Relaxed surfaces of Zr6ON2 (Pnnm)

Miller indices refer to the conventional cell with roughly a = 5.2 Å, b = 5.7 Å, c = 9.9 Å. A slab's termination, or an adsorbate's site, needn't be the most stable one. Unless it was free, the lattice is the bulk crystal's, which may come from another functional.

A (113) slab (32 N, 16 O and 96 Zr atoms), relaxed in RPBE with the first 75 atoms held:
144
Lattice="15.4898 0 0 2.8738 15.244 0 0 0 25.0707" pbc="T T F"
O 14.868 12.378 6.571
N 5.1 14.965 7.081
N 12.846 14.982 7.135
Zr 3.751 1.038 7.332
O 3.855 3.26 7.343
O 11.595 3.266 7.348
N 5.923 0.72 7.403
N 13.663 0.686 7.388
Zr 11.488 1.06 7.358
Zr 1.619 3.577 7.434
N 1.766 5.733 7.402
N 9.507 5.739 7.419
Zr 7.278 6.033 7.448
Zr 15.028 6.027 7.438
Zr 5.129 8.526 7.433
Zr 12.854 8.507 7.435
Zr 16.364 13.618 7.412
Zr 9.358 3.584 7.455
Zr 2.989 11.099 7.483
Zr 10.642 11.108 7.476
Zr 8.656 13.67 7.501
Zr 0.391 0.456 7.722
Zr 15.338 10.652 7.717
Zr 8.124 0.474 7.754
Zr 6.097 2.964 7.808
Zr 13.839 2.967 7.801
Zr 4.041 5.564 7.803
Zr 11.782 5.564 7.805
Zr 2.029 7.939 7.784
Zr 9.75 7.937 7.803
Zr 7.589 10.592 7.826
Zr 13.228 13.04 7.75
Zr 5.457 13.066 7.811
N 5.636 6.862 8.78
N 13.379 6.855 8.771
O 3.531 9.384 8.782
O 11.261 9.382 8.769
N 9.145 11.893 8.819
N 16.892 11.895 8.771
Zr 5.77 0.576 9.829
Zr 13.521 0.581 9.806
Zr 3.68 3.13 9.837
Zr 1.609 5.638 9.822
Zr 9.349 5.641 9.84
Zr 14.931 8.147 9.813
Zr 7.187 8.155 9.827
Zr 12.867 10.717 9.834
Zr 2.991 13.229 9.806
Zr 10.719 13.223 9.84
Zr 11.422 3.13 9.854
Zr 5.109 10.722 9.891
O 0.335 0.317 9.977
O 8.081 0.309 10.005
N 5.98 2.844 9.996
N 13.726 2.843 9.984
N 13.014 13.033 10.031
N 5.284 13.015 10.077
Zr 0.545 2.622 10.231
Zr 8.289 2.625 10.249
Zr 6.184 5.122 10.187
Zr 13.929 5.125 10.181
Zr 4.09 7.682 10.234
Zr 11.835 7.68 10.237
Zr 7.591 12.709 10.244
Zr 15.338 12.72 10.236
Zr 2.611 0.02 10.273
Zr 10.352 0.029 10.298
Zr 1.947 10.225 10.275
Zr 9.707 10.217 10.291
N 2.103 3.939 11.278
N 9.841 3.931 11.299
O 7.74 6.452 11.296
O 15.494 6.46 11.275
N 5.642 8.973 11.293
N 13.394 8.981 11.272
Zr 0.154 0.204 12.327
Zr 7.897 0.191 12.335
Zr 5.797 2.687 12.296
Zr 13.528 2.696 12.279
Zr 3.655 5.229 12.337
Zr 11.4 5.232 12.335
Zr 7.2 10.289 12.34
Zr 14.946 10.285 12.321
Zr 5.133 12.892 12.298
Zr 12.882 12.883 12.272
Zr 1.562 7.79 12.383
Zr 9.306 7.786 12.39
N 5.333 15.141 12.494
N 13.094 15.124 12.54
N 9.509 10.068 12.586
N 17.254 10.068 12.575
O 7.409 12.596 12.595
O 15.152 12.602 12.566
Zr 2.636 2.191 12.679
Zr 10.367 2.196 12.738
Zr 16.047 4.757 12.745
Zr 6.136 7.274 12.75
Zr 13.885 7.27 12.732
Zr 4.065 9.783 12.732
Zr 11.812 9.782 12.716
Zr 17.464 12.336 12.741
Zr 15.388 14.933 12.731
Zr 8.303 4.765 12.759
Zr 9.712 12.331 12.764
Zr 7.626 14.927 12.764
N 14.09 1.019 13.749
N 6.341 1.016 13.8
O 4.213 3.528 13.79
O 11.974 3.529 13.803
N 2.109 6.051 13.791
N 9.855 6.056 13.801
Zr 15.647 2.318 14.743
Zr 5.715 4.974 14.787
Zr 13.486 4.976 14.768
Zr 3.705 7.348 14.768
Zr 11.453 7.347 14.768
Zr 9.396 9.945 14.77
Zr 17.139 9.949 14.763
Zr 15.109 12.437 14.817
Zr 7.354 12.455 14.85
Zr 5.16 15.091 14.761
Zr 12.878 15.116 14.823
Zr 7.894 2.259 14.854
Zr 4.753 1.812 15.087
Zr 12.594 1.802 15.094
Zr 2.615 4.388 15.138
Zr 10.381 4.407 15.137
Zr 8.205 6.886 15.133
Zr 15.954 6.881 15.122
Zr 6.125 9.337 15.136
Zr 13.877 9.331 15.116
Zr 17.452 14.485 15.07
N 5.978 7.18 15.17
N 13.726 7.174 15.153
O 11.639 9.646 15.222
O 3.889 9.652 15.227
Zr 3.995 11.877 15.236
Zr 11.748 11.853 15.213
N 9.572 12.228 15.182
N 17.312 12.192 15.168
Zr 9.743 14.537 15.157
N 13.263 13.175 15.44
N 5.521 13.194 15.491
O 8.366 0.537 16

A (120) slab (32 N, 16 O and 96 Zr atoms), relaxed in RPBE:
144
Lattice="11.9258 0 0 0 19.8408 0 0 0 25.0222" pbc="T T F"
O 8.272 14.881 7.787
N 2.123 13.107 7.999
N 2.123 16.655 7.999
Zr 0.141 0.04 8.642
O 4.628 0.037 8.604
Zr 0.141 9.881 8.642
O 4.628 9.883 8.604
N 10.602 11.522 8.638
Zr 0.167 13.165 8.602
Zr 6.348 14.881 8.616
Zr 0.167 16.596 8.602
N 10.602 18.239 8.638
N 10.611 1.618 8.659
Zr 6.17 1.692 8.706
Zr 0.193 3.265 8.669
Zr 6.292 4.96 8.651
Zr 0.193 6.656 8.669
Zr 6.17 8.228 8.706
N 10.611 8.302 8.659
Zr 6.182 11.544 8.738
Zr 6.182 18.217 8.738
Zr 2.93 14.881 8.811
Zr 8.954 13.204 8.926
Zr 8.954 16.557 8.926
Zr 9.017 0.02 9.03
Zr 2.997 1.667 9.037
Zr 8.966 3.214 9.039
Zr 8.966 6.707 9.039
Zr 2.997 8.254 9.037
Zr 9.017 9.901 9.03
Zr 3.057 11.521 8.963
Zr 3.057 18.24 8.963
Zr 3.053 4.96 9.062
N 6.891 3.348 10.018
O 0.957 4.96 9.984
N 6.891 6.572 10.018
N 6.912 13.268 9.984
O 0.943 14.881 9.976
N 6.912 16.493 9.984
Zr 4.813 13.167 11.024
Zr 4.813 16.594 11.024
Zr 4.799 0.002 11.053
Zr 10.796 1.713 11.084
Zr 4.82 3.257 11.059
Zr 10.849 4.96 11.067
Zr 4.82 6.663 11.059
Zr 10.796 8.208 11.084
Zr 4.799 9.918 11.053
Zr 10.817 11.627 11.074
Zr 10.781 14.881 11.066
Zr 10.817 18.134 11.074
O 9.174 9.936 11.244
O 9.174 19.825 11.244
N 3.209 1.633 11.264
N 3.209 8.287 11.264
N 3.219 11.554 11.255
N 3.219 18.207 11.255
Zr 1.617 3.282 11.444
Zr 1.617 6.638 11.444
Zr 7.581 1.687 11.466
Zr 7.568 4.96 11.453
Zr 7.581 8.233 11.466
Zr 1.656 9.929 11.474
Zr 7.599 11.628 11.473
Zr 1.615 13.196 11.501
Zr 7.556 14.881 11.469
Zr 1.615 16.566 11.501
Zr 7.599 18.133 11.473
Zr 1.656 19.832 11.474
N 11.498 3.347 12.53
O 5.548 4.96 12.522
N 11.498 6.573 12.53
N 11.489 13.267 12.492
O 5.513 14.881 12.501
N 11.489 16.494 12.492
Zr 9.405 0.009 13.548
Zr 3.462 1.707 13.549
Zr 9.446 3.275 13.521
Zr 9.446 6.645 13.521
Zr 3.462 8.213 13.549
Zr 9.405 9.911 13.548
Zr 3.505 4.96 13.554
Zr 3.48 11.608 13.557
Zr 9.444 13.203 13.578
Zr 3.493 14.881 13.569
Zr 9.444 16.558 13.578
Zr 3.48 18.154 13.557
O 1.887 0.016 13.778
N 7.842 1.634 13.767
N 7.842 8.287 13.767
O 1.887 9.905 13.778
N 7.852 11.554 13.758
N 7.852 18.208 13.758
Zr 0.244 1.707 13.948
Zr 0.244 8.214 13.948
Zr 0.265 11.633 13.938
Zr 0.265 18.128 13.938
Zr 6.248 3.247 13.999
Zr 0.28 4.96 13.956
Zr 6.248 6.674 13.999
Zr 6.262 9.923 13.969
Zr 6.241 13.177 13.963
Zr 0.213 14.881 13.955
Zr 6.241 16.584 13.963
Zr 6.262 19.838 13.969
N 4.149 3.348 15.038
O 10.118 4.96 15.046
N 4.149 6.573 15.038
N 4.17 13.268 15.004
O 10.105 14.881 15.038
N 4.17 16.493 15.004
Zr 2.044 9.94 15.992
Zr 8.064 11.587 15.985
Zr 2.095 13.134 15.984
Zr 8.008 14.881 15.96
Zr 2.095 16.627 15.984
Zr 8.064 18.174 15.985
Zr 2.044 19.821 15.992
Zr 8.004 1.601 16.059
Zr 2.107 3.284 16.096
Zr 2.107 6.636 16.096
Zr 8.004 8.319 16.059
Zr 8.131 4.96 16.212
Zr 4.879 1.624 16.284
Zr 4.879 8.297 16.284
Zr 4.891 11.613 16.316
Zr 4.891 18.148 16.316
N 0.459 1.601 16.384
Zr 10.894 3.245 16.421
Zr 4.713 4.96 16.406
Zr 10.894 6.676 16.421
N 0.459 8.319 16.384
O 6.433 9.957 16.418
Zr 10.92 9.96 16.38
N 0.45 11.539 16.364
Zr 10.868 13.185 16.353
Zr 4.769 14.881 16.371
Zr 10.868 16.576 16.353
N 0.45 18.222 16.364
O 6.433 19.804 16.418
Zr 10.92 19.801 16.38
N 8.938 3.186 17.023
N 8.938 6.734 17.023
O 2.789 4.96 17.235

A (120) slab with H added as an adsorbate (1 H, 32 N, 16 O and 96 Zr atoms), relaxed in RPBE with the first 75 atoms held:
145
Lattice="11.9258 0 0 0 19.8408 0 0 0 25.0222" pbc="T T F"
O 8.272 14.881 6.537
N 2.123 13.107 6.749
N 2.123 16.655 6.749
Zr 0.141 0.04 7.392
O 4.628 0.037 7.354
N 10.611 1.618 7.409
Zr 0.193 3.265 7.419
Zr 6.292 4.96 7.401
Zr 0.193 6.656 7.419
N 10.611 8.302 7.409
Zr 0.141 9.881 7.392
O 4.628 9.883 7.354
N 10.602 11.522 7.388
Zr 0.167 13.165 7.352
Zr 6.348 14.881 7.366
Zr 0.167 16.596 7.352
N 10.602 18.239 7.388
Zr 6.17 1.692 7.456
Zr 6.17 8.228 7.456
Zr 6.182 11.544 7.488
Zr 6.182 18.217 7.488
Zr 2.93 14.881 7.561
Zr 3.057 11.521 7.713
Zr 8.954 13.204 7.676
Zr 8.954 16.557 7.676
Zr 3.057 18.24 7.713
Zr 9.017 0.02 7.78
Zr 2.997 1.667 7.787
Zr 8.966 3.214 7.789
Zr 3.053 4.96 7.812
Zr 8.966 6.707 7.789
Zr 2.997 8.254 7.787
Zr 9.017 9.901 7.78
O 0.957 4.96 8.734
N 6.912 13.268 8.734
O 0.943 14.881 8.726
N 6.912 16.493 8.734
N 6.891 3.348 8.768
N 6.891 6.572 8.768
Zr 4.799 0.002 9.803
Zr 10.796 1.713 9.834
Zr 4.82 3.257 9.809
Zr 10.849 4.96 9.817
Zr 4.82 6.663 9.809
Zr 10.796 8.208 9.834
Zr 4.799 9.918 9.803
Zr 10.817 11.627 9.824
Zr 4.813 13.167 9.774
Zr 10.781 14.881 9.816
Zr 4.813 16.594 9.774
Zr 10.817 18.134 9.824
N 3.209 1.633 10.014
N 3.209 8.287 10.014
O 9.174 9.936 9.994
N 3.219 11.554 10.005
N 3.219 18.207 10.005
O 9.174 19.825 9.994
Zr 7.581 1.687 10.216
Zr 1.617 3.282 10.194
Zr 7.568 4.96 10.203
Zr 1.617 6.638 10.194
Zr 7.581 8.233 10.216
Zr 1.656 9.929 10.224
Zr 7.599 11.628 10.223
Zr 7.556 14.881 10.219
Zr 7.599 18.133 10.223
Zr 1.656 19.832 10.224
Zr 1.615 13.196 10.251
Zr 1.615 16.566 10.251
N 11.489 13.267 11.242
N 11.489 16.494 11.242
N 11.498 3.347 11.28
O 5.548 4.96 11.272
N 11.498 6.573 11.28
O 5.513 14.881 11.251
Zr 9.405 0.008 12.298
Zr 3.462 1.707 12.298
Zr 9.447 3.273 12.271
Zr 3.505 4.958 12.304
Zr 9.444 6.639 12.27
Zr 3.463 8.211 12.299
Zr 9.408 9.911 12.3
Zr 3.479 11.611 12.304
Zr 9.444 13.208 12.323
Zr 3.492 14.883 12.319
Zr 9.445 16.558 12.33
Zr 3.478 18.154 12.308
O 1.887 0.017 12.527
N 7.842 1.633 12.517
N 7.847 8.284 12.511
O 1.885 9.903 12.525
N 7.848 11.557 12.517
N 7.851 18.207 12.508
Zr 6.261 -0.002 12.72
Zr 0.244 1.707 12.698
Zr 6.249 3.246 12.748
Zr 0.281 4.959 12.705
Zr 6.248 6.669 12.747
Zr 0.24 8.212 12.702
Zr 6.261 9.926 12.72
Zr 0.258 11.633 12.694
Zr 6.236 13.187 12.71
Zr 0.217 14.885 12.7
Zr 6.237 16.587 12.712
Zr 0.264 18.129 12.688
N 4.151 3.348 13.786
O 10.12 4.961 13.797
N 4.149 6.57 13.784
N 4.169 13.268 13.755
O 10.117 14.879 13.804
N 4.167 16.494 13.757
Zr 2.043 9.928 14.732
Zr 8.085 11.565 14.728
Zr 2.083 13.13 14.732
Zr 7.999 14.879 14.701
Zr 2.092 16.628 14.738
Zr 8.063 18.174 14.736
Zr 2.045 19.822 14.742
Zr 8.003 1.601 14.807
Zr 2.109 3.284 14.845
Zr 2.111 6.632 14.844
Zr 8.003 8.301 14.799
Zr 4.879 1.626 15.034
Zr 8.133 4.962 14.963
Zr 4.887 8.286 15.032
N 0.46 1.604 15.136
N 0.466 8.306 15.133
N 0.478 11.535 15.103
Zr 4.891 11.607 15.062
Zr 10.842 13.191 15.104
Zr 4.768 14.878 15.118
Zr 10.862 16.589 15.108
Zr 4.889 18.149 15.067
N 0.448 18.226 15.116
Zr 10.92 19.805 15.13
Zr 10.897 3.246 15.171
Zr 4.718 4.959 15.158
Zr 10.893 6.677 15.167
O 6.438 9.953 15.162
Zr 10.934 9.973 15.173
O 6.429 19.807 15.167
N 8.94 3.185 15.769
N 8.939 6.734 15.787
O 2.793 4.957 15.984
H 9.792 11.574 16.009

A (120) slab with H added as an adsorbate (1 H, 32 N, 16 O and 96 Zr atoms), relaxed in RPBE with the first 75 atoms held:
145
Lattice="11.9258 0 0 0 19.8408 0 0 0 25.0222" pbc="T T F"
O 8.272 14.881 6.537
N 2.123 13.107 6.749
N 2.123 16.655 6.749
Zr 0.141 0.04 7.392
O 4.628 0.037 7.354
N 10.611 1.618 7.409
Zr 0.193 3.265 7.419
Zr 6.292 4.96 7.401
Zr 0.193 6.656 7.419
N 10.611 8.302 7.409
Zr 0.141 9.881 7.392
O 4.628 9.883 7.354
N 10.602 11.522 7.388
Zr 0.167 13.165 7.352
Zr 6.348 14.881 7.366
Zr 0.167 16.596 7.352
N 10.602 18.239 7.388
Zr 6.17 1.692 7.456
Zr 6.17 8.228 7.456
Zr 6.182 11.544 7.488
Zr 6.182 18.217 7.488
Zr 2.93 14.881 7.561
Zr 3.057 11.521 7.713
Zr 8.954 13.204 7.676
Zr 8.954 16.557 7.676
Zr 3.057 18.24 7.713
Zr 9.017 0.02 7.78
Zr 2.997 1.667 7.787
Zr 8.966 3.214 7.789
Zr 3.053 4.96 7.812
Zr 8.966 6.707 7.789
Zr 2.997 8.254 7.787
Zr 9.017 9.901 7.78
O 0.957 4.96 8.734
N 6.912 13.268 8.734
O 0.943 14.881 8.726
N 6.912 16.493 8.734
N 6.891 3.348 8.768
N 6.891 6.572 8.768
Zr 4.799 0.002 9.803
Zr 10.796 1.713 9.834
Zr 4.82 3.257 9.809
Zr 10.849 4.96 9.817
Zr 4.82 6.663 9.809
Zr 10.796 8.208 9.834
Zr 4.799 9.918 9.803
Zr 10.817 11.627 9.824
Zr 4.813 13.167 9.774
Zr 10.781 14.881 9.816
Zr 4.813 16.594 9.774
Zr 10.817 18.134 9.824
N 3.209 1.633 10.014
N 3.209 8.287 10.014
O 9.174 9.936 9.994
N 3.219 11.554 10.005
N 3.219 18.207 10.005
O 9.174 19.825 9.994
Zr 7.581 1.687 10.216
Zr 1.617 3.282 10.194
Zr 7.568 4.96 10.203
Zr 1.617 6.638 10.194
Zr 7.581 8.233 10.216
Zr 1.656 9.929 10.224
Zr 7.599 11.628 10.223
Zr 7.556 14.881 10.219
Zr 7.599 18.133 10.223
Zr 1.656 19.832 10.224
Zr 1.615 13.196 10.251
Zr 1.615 16.566 10.251
N 11.489 13.267 11.242
N 11.489 16.494 11.242
N 11.498 3.347 11.28
O 5.548 4.96 11.272
N 11.498 6.573 11.28
O 5.513 14.881 11.251
Zr 9.403 0.015 12.293
Zr 3.46 1.707 12.3
Zr 9.446 3.278 12.271
Zr 3.505 4.96 12.304
Zr 9.446 6.643 12.271
Zr 3.46 8.213 12.3
Zr 9.403 9.905 12.293
Zr 3.481 11.606 12.306
Zr 9.443 13.195 12.328
Zr 3.498 14.881 12.326
Zr 9.443 16.567 12.328
Zr 3.481 18.155 12.306
O 1.885 0.014 12.529
N 7.84 1.636 12.517
N 7.84 8.285 12.517
O 1.885 9.907 12.529
N 7.85 11.55 12.506
N 7.85 18.211 12.505
Zr 6.259 0 12.719
Zr 0.242 1.707 12.699
Zr 6.248 3.248 12.749
Zr 0.28 4.96 12.707
Zr 6.248 6.673 12.749
Zr 0.243 8.214 12.699
Zr 6.259 9.92 12.719
Zr 0.265 11.632 12.687
Zr 6.241 13.181 12.715
Zr 0.215 14.881 12.703
Zr 6.241 16.58 12.715
Zr 0.265 18.129 12.687
O 10.106 14.881 13.707
N 4.147 3.348 13.788
O 10.118 4.96 13.8
N 4.147 6.572 13.788
N 4.174 13.264 13.76
N 4.174 16.497 13.76
Zr 2.04 9.945 14.743
Zr 8.067 11.579 14.726
Zr 2.098 13.138 14.731
Zr 8.068 14.88 14.727
Zr 2.098 16.623 14.731
Zr 8.067 18.182 14.726
Zr 2.039 19.817 14.743
Zr 8.005 1.604 14.808
Zr 2.105 3.283 14.847
Zr 2.105 6.638 14.847
Zr 8.005 8.317 14.809
Zr 4.878 1.627 15.035
Zr 8.132 4.96 14.963
Zr 4.878 8.293 15.035
N 0.454 1.596 15.135
N 0.454 8.325 15.134
Zr 10.916 9.972 15.129
N 0.438 11.553 15.111
Zr 4.893 11.608 15.065
Zr 10.871 13.223 15.135
Zr 4.798 14.881 15.116
Zr 10.871 16.538 15.135
N 0.438 18.208 15.112
Zr 4.893 18.153 15.065
Zr 10.916 19.789 15.129
Zr 10.893 3.239 15.17
Zr 4.711 4.96 15.159
Zr 10.893 6.682 15.17
O 6.435 9.954 15.167
O 6.435 19.808 15.167
N 8.938 3.188 15.777
N 8.938 6.733 15.777
O 2.787 4.96 15.985
H 9.865 14.88 16.157

A (120) slab with H added as an adsorbate (1 H, 32 N, 16 O and 96 Zr atoms), relaxed in RPBE with the first 75 atoms held:
145
Lattice="11.9258 0 0 0 19.8408 0 0 0 25.0222" pbc="T T F"
O 8.272 14.881 6.537
N 2.123 13.107 6.749
N 2.123 16.655 6.749
Zr 0.141 0.04 7.392
O 4.628 0.037 7.354
N 10.611 1.618 7.409
Zr 0.193 3.265 7.419
Zr 6.292 4.96 7.401
Zr 0.193 6.656 7.419
N 10.611 8.302 7.409
Zr 0.141 9.881 7.392
O 4.628 9.883 7.354
N 10.602 11.522 7.388
Zr 0.167 13.165 7.352
Zr 6.348 14.881 7.366
Zr 0.167 16.596 7.352
N 10.602 18.239 7.388
Zr 6.17 1.692 7.456
Zr 6.17 8.228 7.456
Zr 6.182 11.544 7.488
Zr 6.182 18.217 7.488
Zr 2.93 14.881 7.561
Zr 3.057 11.521 7.713
Zr 8.954 13.204 7.676
Zr 8.954 16.557 7.676
Zr 3.057 18.24 7.713
Zr 9.017 0.02 7.78
Zr 2.997 1.667 7.787
Zr 8.966 3.214 7.789
Zr 3.053 4.96 7.812
Zr 8.966 6.707 7.789
Zr 2.997 8.254 7.787
Zr 9.017 9.901 7.78
O 0.957 4.96 8.734
N 6.912 13.268 8.734
O 0.943 14.881 8.726
N 6.912 16.493 8.734
N 6.891 3.348 8.768
N 6.891 6.572 8.768
Zr 4.799 0.002 9.803
Zr 10.796 1.713 9.834
Zr 4.82 3.257 9.809
Zr 10.849 4.96 9.817
Zr 4.82 6.663 9.809
Zr 10.796 8.208 9.834
Zr 4.799 9.918 9.803
Zr 10.817 11.627 9.824
Zr 4.813 13.167 9.774
Zr 10.781 14.881 9.816
Zr 4.813 16.594 9.774
Zr 10.817 18.134 9.824
N 3.209 1.633 10.014
N 3.209 8.287 10.014
O 9.174 9.936 9.994
N 3.219 11.554 10.005
N 3.219 18.207 10.005
O 9.174 19.825 9.994
Zr 7.581 1.687 10.216
Zr 1.617 3.282 10.194
Zr 7.568 4.96 10.203
Zr 1.617 6.638 10.194
Zr 7.581 8.233 10.216
Zr 1.656 9.929 10.224
Zr 7.599 11.628 10.223
Zr 7.556 14.881 10.219
Zr 7.599 18.133 10.223
Zr 1.656 19.832 10.224
Zr 1.615 13.196 10.251
Zr 1.615 16.566 10.251
N 11.489 13.267 11.242
N 11.489 16.494 11.242
N 11.498 3.347 11.28
O 5.548 4.96 11.272
N 11.498 6.573 11.28
O 5.513 14.881 11.251
Zr 9.405 0.01 12.298
Zr 3.462 1.71 12.298
Zr 9.445 3.275 12.271
Zr 3.505 4.961 12.303
Zr 9.444 6.645 12.272
Zr 3.462 8.209 12.294
Zr 9.406 9.909 12.297
Zr 3.488 11.61 12.316
Zr 9.448 13.202 12.331
Zr 3.482 14.889 12.314
Zr 9.444 16.557 12.327
Zr 3.483 18.165 12.307
O 1.887 0.018 12.527
N 7.842 1.633 12.516
N 7.84 8.287 12.516
O 1.883 9.9 12.528
N 7.852 11.552 12.508
N 7.853 18.205 12.507
Zr 0.243 1.706 12.698
Zr 6.248 3.246 12.749
Zr 0.28 4.96 12.706
Zr 0.241 8.212 12.698
Zr 6.264 9.919 12.715
Zr 0.269 11.633 12.691
Zr 6.243 13.177 12.724
Zr 0.211 14.879 12.705
Zr 6.243 16.584 12.711
Zr 0.267 18.128 12.688
Zr 6.263 19.838 12.719
Zr 6.248 6.671 12.751
N 4.162 13.269 13.71
N 4.149 3.347 13.789
O 10.118 4.96 13.798
N 4.15 6.572 13.789
O 10.107 14.88 13.79
N 4.179 16.496 13.759
Zr 2.046 9.937 14.735
Zr 8.059 11.584 14.728
Zr 8.009 14.88 14.712
Zr 2.089 16.635 14.722
Zr 8.068 18.173 14.734
Zr 2.042 19.822 14.742
Zr 8.002 1.6 14.808
Zr 2.107 3.284 14.846
Zr 2.109 6.636 14.848
Zr 8.001 8.318 14.809
Zr 2.132 13.122 14.769
Zr 4.878 1.619 15.032
Zr 8.134 4.961 14.959
Zr 4.874 8.302 15.034
N 0.458 1.602 15.134
N 0.461 8.319 15.133
Zr 10.923 9.965 15.129
N 0.466 11.54 15.112
Zr 4.897 11.637 15.116
Zr 10.883 13.19 15.11
Zr 4.754 14.859 15.112
Zr 10.867 16.575 15.104
Zr 4.892 18.141 15.067
N 0.447 18.224 15.116
Zr 10.919 19.8 15.131
Zr 10.894 3.244 15.171
Zr 4.714 4.959 15.156
Zr 10.893 6.68 15.17
O 6.413 9.965 15.158
O 6.429 19.8 15.171
N 8.937 3.186 15.772
N 8.936 6.735 15.773
O 2.79 4.959 15.985
H 3.879 13.176 16.203

A (120) slab with OH added as an adsorbate (1 H, 32 N, 17 O and 96 Zr atoms), relaxed in RPBE with the first 75 atoms held:
146
Lattice="11.9258 0 0 0 19.8408 0 0 0 25.0222" pbc="T T F"
O 8.272 14.881 6.537
N 2.123 13.107 6.749
N 2.123 16.655 6.749
Zr 0.141 0.04 7.392
O 4.628 0.037 7.354
N 10.611 1.618 7.409
Zr 0.193 3.265 7.419
Zr 6.292 4.96 7.401
Zr 0.193 6.656 7.419
N 10.611 8.302 7.409
Zr 0.141 9.881 7.392
O 4.628 9.883 7.354
N 10.602 11.522 7.388
Zr 0.167 13.165 7.352
Zr 6.348 14.881 7.366
Zr 0.167 16.596 7.352
N 10.602 18.239 7.388
Zr 6.17 1.692 7.456
Zr 6.17 8.228 7.456
Zr 6.182 11.544 7.488
Zr 6.182 18.217 7.488
Zr 2.93 14.881 7.561
Zr 3.057 11.521 7.713
Zr 8.954 13.204 7.676
Zr 8.954 16.557 7.676
Zr 3.057 18.24 7.713
Zr 9.017 0.02 7.78
Zr 2.997 1.667 7.787
Zr 8.966 3.214 7.789
Zr 3.053 4.96 7.812
Zr 8.966 6.707 7.789
Zr 2.997 8.254 7.787
Zr 9.017 9.901 7.78
O 0.957 4.96 8.734
N 6.912 13.268 8.734
O 0.943 14.881 8.726
N 6.912 16.493 8.734
N 6.891 3.348 8.768
N 6.891 6.572 8.768
Zr 4.799 0.002 9.803
Zr 10.796 1.713 9.834
Zr 4.82 3.257 9.809
Zr 10.849 4.96 9.817
Zr 4.82 6.663 9.809
Zr 10.796 8.208 9.834
Zr 4.799 9.918 9.803
Zr 10.817 11.627 9.824
Zr 4.813 13.167 9.774
Zr 10.781 14.881 9.816
Zr 4.813 16.594 9.774
Zr 10.817 18.134 9.824
N 3.209 1.633 10.014
N 3.209 8.287 10.014
O 9.174 9.936 9.994
N 3.219 11.554 10.005
N 3.219 18.207 10.005
O 9.174 19.825 9.994
Zr 7.581 1.687 10.216
Zr 1.617 3.282 10.194
Zr 7.568 4.96 10.203
Zr 1.617 6.638 10.194
Zr 7.581 8.233 10.216
Zr 1.656 9.929 10.224
Zr 7.599 11.628 10.223
Zr 7.556 14.881 10.219
Zr 7.599 18.133 10.223
Zr 1.656 19.832 10.224
Zr 1.615 13.196 10.251
Zr 1.615 16.566 10.251
N 11.489 13.267 11.242
N 11.489 16.494 11.242
N 11.498 3.347 11.28
O 5.548 4.96 11.272
N 11.498 6.573 11.28
O 5.513 14.881 11.251
Zr 9.403 0.014 12.296
Zr 3.461 1.709 12.299
Zr 9.446 3.279 12.271
Zr 3.505 4.96 12.304
Zr 9.446 6.642 12.271
Zr 3.461 8.212 12.299
Zr 9.403 9.906 12.296
Zr 3.481 11.605 12.305
Zr 9.44 13.195 12.338
Zr 3.502 14.881 12.329
Zr 9.44 16.567 12.338
Zr 3.481 18.157 12.305
O 1.885 0.017 12.527
N 7.842 1.638 12.514
N 7.842 8.282 12.513
O 1.885 9.903 12.527
N 7.848 11.55 12.5
N 7.849 18.211 12.501
Zr 6.257 0.002 12.718
Zr 0.244 1.709 12.698
Zr 6.248 3.249 12.748
Zr 0.28 4.96 12.704
Zr 6.248 6.672 12.748
Zr 0.244 8.211 12.698
Zr 6.257 9.918 12.718
Zr 0.266 11.627 12.682
Zr 6.239 13.18 12.712
Zr 0.215 14.881 12.716
Zr 6.239 16.582 12.712
Zr 0.266 18.134 12.682
O 10.113 14.88 13.745
N 4.148 3.349 13.787
O 10.118 4.96 13.798
N 4.148 6.571 13.787
N 4.177 13.263 13.76
N 4.177 16.498 13.76
Zr 2.039 9.937 14.741
Zr 8.067 11.555 14.719
Zr 2.106 13.126 14.73
Zr 8.036 14.881 14.716
Zr 2.106 16.636 14.73
Zr 8.067 18.206 14.719
Zr 2.039 19.824 14.741
Zr 8.004 1.61 14.806
Zr 2.106 3.284 14.846
Zr 2.106 6.636 14.846
Zr 8.004 8.31 14.806
Zr 4.879 1.631 15.034
Zr 8.131 4.96 14.965
Zr 4.879 8.289 15.034
N 0.459 1.607 15.133
N 0.459 8.314 15.133
Zr 10.91 9.952 15.126
N 0.445 11.535 15.101
Zr 4.896 11.608 15.064
Zr 10.887 13.174 15.15
Zr 4.806 14.88 15.117
Zr 10.886 16.587 15.15
N 0.445 18.226 15.101
Zr 4.896 18.153 15.064
Zr 10.91 19.809 15.126
Zr 10.892 3.247 15.172
Zr 4.712 4.96 15.158
Zr 10.892 6.673 15.173
O 6.436 9.95 15.166
O 6.436 19.811 15.166
N 8.938 3.191 15.782
N 8.939 6.729 15.782
O 2.789 4.96 15.987
O 9.985 14.88 16.327
H 9.773 14.88 17.273
